Relaxed structures: LaGa0.75Sc0.25O3/AgTaO3 on SrHf0.5Ge0.5O3(001)

Each layer is strained to the substrate's lattice, and an alloy is one ordered cell. In a superlattice, the layers' middles were held while the interfaces relaxed.

A superlattice of the two layers (Ag11Ga10La13O72Sc3Ta11), relaxed in r2SCAN:
120
Lattice="5.579 0 0 0 5.579 0 -0.0447 0.309 47.0856" pbc="T T T"
Ta 5.557 0.019 0.13
Ga 2.785 2.823 0.075
O 4.069 1.257 0.174
O 4.331 4.062 0.174
Ag 5.577 2.829 1.931
O 0.41 0.048 1.99
Ag 2.833 0.058 1.951
O 2.422 2.82 1.958
O 4.325 1.582 3.672
O 4.08 4.375 3.666
Ta 2.784 2.854 3.858
Ta 0.005 0.066 3.976
O 1.522 1.336 4.176
O 1.277 4.137 4.17
Ag 2.775 0.095 5.877
O 5.227 0.092 5.889
O 3.117 2.884 5.876
Ag 5.56 2.88 5.871
O 1.256 1.651 7.606
O 1.534 4.441 7.606
Ta 0 0.119 7.836
Ta 2.789 2.909 7.836
O 4.045 1.376 8.065
O 4.323 4.166 8.065
O 0.327 0.149 9.794
Ag 2.789 0.149 9.794
Ag 0 2.938 9.794
O 2.463 2.938 9.794
O 4.323 1.711 11.524
O 4.045 4.5 11.524
Ta 0 0.179 11.753
Ta 2.789 2.968 11.753
O 1.534 1.436 11.983
O 1.256 4.225 11.983
Ag 2.79 0.208 13.712
O 5.252 0.208 13.712
Ag 0 2.998 13.712
O 3.116 2.998 13.712
O 1.534 4.558 15.43
O 1.26 1.771 15.459
Ta 0.01 0.252 15.667
Ta 2.804 3.044 15.67
O 4.052 1.501 15.91
O 4.326 4.286 15.9
O 0.334 0.232 17.634
Ag 2.783 0.274 17.593
Ag 0.024 3.076 17.631
O 2.46 3.088 17.636
O 4.375 1.887 19.348
O 3.998 4.721 19.426
Ta 0.001 0.311 19.604
Ta 2.808 3.098 19.605
O 1.612 1.533 19.847
O 1.316 4.408 19.901
O 5.257 0.347 21.515
O 3.152 3.098 21.517
La 2.785 0.303 21.782
Ag 0.007 3.104 21.803
O 1.388 1.709 23.244
O 1.492 4.588 23.286
Ga 0.011 0.292 23.523
Ga 2.772 3.08 23.502
O 4.08 1.594 23.781
O 4.201 4.474 23.796
La 5.549 2.98 25.366
O 2.391 3.142 25.414
La 2.796 0.21 25.461
O 0.387 0.406 25.457
O 3.989 1.452 27.149
O 4.454 4.3 27.115
Ga -0.017 0.327 27.435
Sc 2.785 3.113 27.434
O 1.124 1.906 27.739
O 1.571 4.771 27.737
O 5.132 0.228 29.429
La 2.733 0.474 29.439
La 0.017 3.281 29.416
O 3.183 3.044 29.471
O 1.232 1.858 31.048
O 1.516 4.653 31.049
Ga -0.017 0.32 31.37
Ga 2.772 3.11 31.37
O 4.029 1.566 31.692
O 4.313 4.362 31.692
O 0.417 0.405 33.309
La 5.529 2.94 33.304
O 2.359 3.18 33.269
La 2.812 5.751 33.297
O 3.995 1.468 34.982
O 4.411 4.323 34.986
Ga -0.024 0.318 35.299
Sc 2.765 3.107 35.299
O 1.12 1.891 35.612
O 1.536 4.746 35.616
La 2.719 0.463 37.301
O 3.172 3.034 37.329
La 0.002 3.274 37.294
O 5.114 5.809 37.289
O 1.215 1.853 38.915
O 1.502 4.649 38.913
Ga -0.034 0.313 39.223
Ga 2.759 3.103 39.227
O 4.013 1.558 39.553
O 4.298 4.354 39.553
O 2.35 3.173 41.129
O 0.394 0.393 41.164
La 5.517 2.932 41.158
La 2.793 5.741 41.154
O 3.972 1.446 42.862
O 4.406 4.303 42.868
Ga -0.032 0.302 43.136
Sc 2.744 3.096 43.167
O 1.099 1.88 43.452
O 1.525 4.742 43.459
La -0.041 3.23 45.14
O 5.144 5.827 45.144
La 2.719 0.437 45.15
O 3.122 3.041 45.197
O 1.243 1.767 46.709
O 1.418 4.589 46.708
